Relaxed structures: Sr4P2ClBr

In Sr4P2ClBr, a fraction x of the P atoms was replaced by As. Every composition used one cell of 8 atoms with 2 of these sites, and the atoms and the lattice relaxed.

Sr4P2ClBr (P2/m), relaxed in HSE06 (VASP):
{"group": "P2/m", "cell": {"a": 7.703, "b": 4.446, "c": 7.73, "beta": 109.41}, "sites": [["Br", "1f", 0, 0.5, 0.5], ["Cl", "1g", 0.5, 0, 0.5], ["P", "1a", 0, 0, 0], ["P", "1e", 0.5, 0.5, 0], ["Sr", "2m", 0.2649, 0, 0.7894], ["Sr", "2n", 0.2392, 0.5, 0.2122]]}

Sr4P2ClBr (P2/m), relaxed in PBEsol (VASP):
{"group": "P2/m", "cell": {"a": 7.596, "b": 4.395, "c": 7.612, "beta": 109.51}, "sites": [["Br", "1e", 0.5, 0.5, 0], ["Cl", "1g", 0.5, 0, 0.5], ["P", "1a", 0, 0, 0], ["P", "1f", 0, 0.5, 0.5], ["Sr", "2m", 0.2144, 0, 0.736], ["Sr", "2n", 0.2161, 0.5, 0.2408]]}

Sr4P2ClBr (P2/m), relaxed in LDA (SIESTA):
{"group": "P2/m", "cell": {"a": 7.452, "b": 4.348, "c": 7.532, "beta": 109.69}, "sites": [["Br", "1e", 0.5, 0.5, 0], ["Cl", "1g", 0.5, 0, 0.5], ["P", "1a", 0, 0, 0], ["P", "1f", 0, 0.5, 0.5], ["Sr", "2m", 0.2177, 0, 0.7368], ["Sr", "2n", 0.2197, 0.5, 0.2423]]}

Sr4AsPClBr (P2/m), relaxed in PBEsol (VASP):
{"group": "P2/m", "cell": {"a": 7.6, "b": 4.437, "c": 7.688, "beta": 109.67}, "sites": [["As", "1a", 0, 0, 0], ["Br", "1e", 0.5, 0.5, 0], ["Cl", "1g", 0.5, 0, 0.5], ["P", "1f", 0, 0.5, 0.5], ["Sr", "2m", 0.2164, 0, 0.733], ["Sr", "2n", 0.2195, 0.5, 0.2455]]}

Sr4AsPClBr (P2/m), relaxed in r2SCAN (VASP):
{"group": "P2/m", "cell": {"a": 7.701, "b": 4.491, "c": 7.78, "beta": 109.65}, "sites": [["As", "1a", 0, 0, 0], ["Br", "1e", 0.5, 0.5, 0], ["Cl", "1g", 0.5, 0, 0.5], ["P", "1f", 0, 0.5, 0.5], ["Sr", "2m", 0.2144, 0, 0.7327], ["Sr", "2n", 0.2174, 0.5, 0.2445]]}

Sr4AsPClBr (P2/m), relaxed in LDA (SIESTA):
{"group": "P2/m", "cell": {"a": 7.448, "b": 4.392, "c": 7.606, "beta": 109.88}, "sites": [["As", "1a", 0, 0, 0], ["Br", "1e", 0.5, 0.5, 0], ["Cl", "1g", 0.5, 0, 0.5], ["P", "1f", 0, 0.5, 0.5], ["Sr", "2m", 0.2198, 0, 0.7339], ["Sr", "2n", 0.223, 0.5, 0.2468]]}

Sr4As2ClBr (P2/m), relaxed in PBEsol (VASP):
{"group": "P2/m", "cell": {"a": 7.614, "b": 4.483, "c": 7.765, "beta": 109.86}, "sites": [["As", "1a", 0, 0, 0], ["As", "1f", 0, 0.5, 0.5], ["Br", "1e", 0.5, 0.5, 0], ["Cl", "1g", 0.5, 0, 0.5], ["Sr", "2m", 0.2196, 0, 0.7377], ["Sr", "2n", 0.2212, 0.5, 0.2425]]}
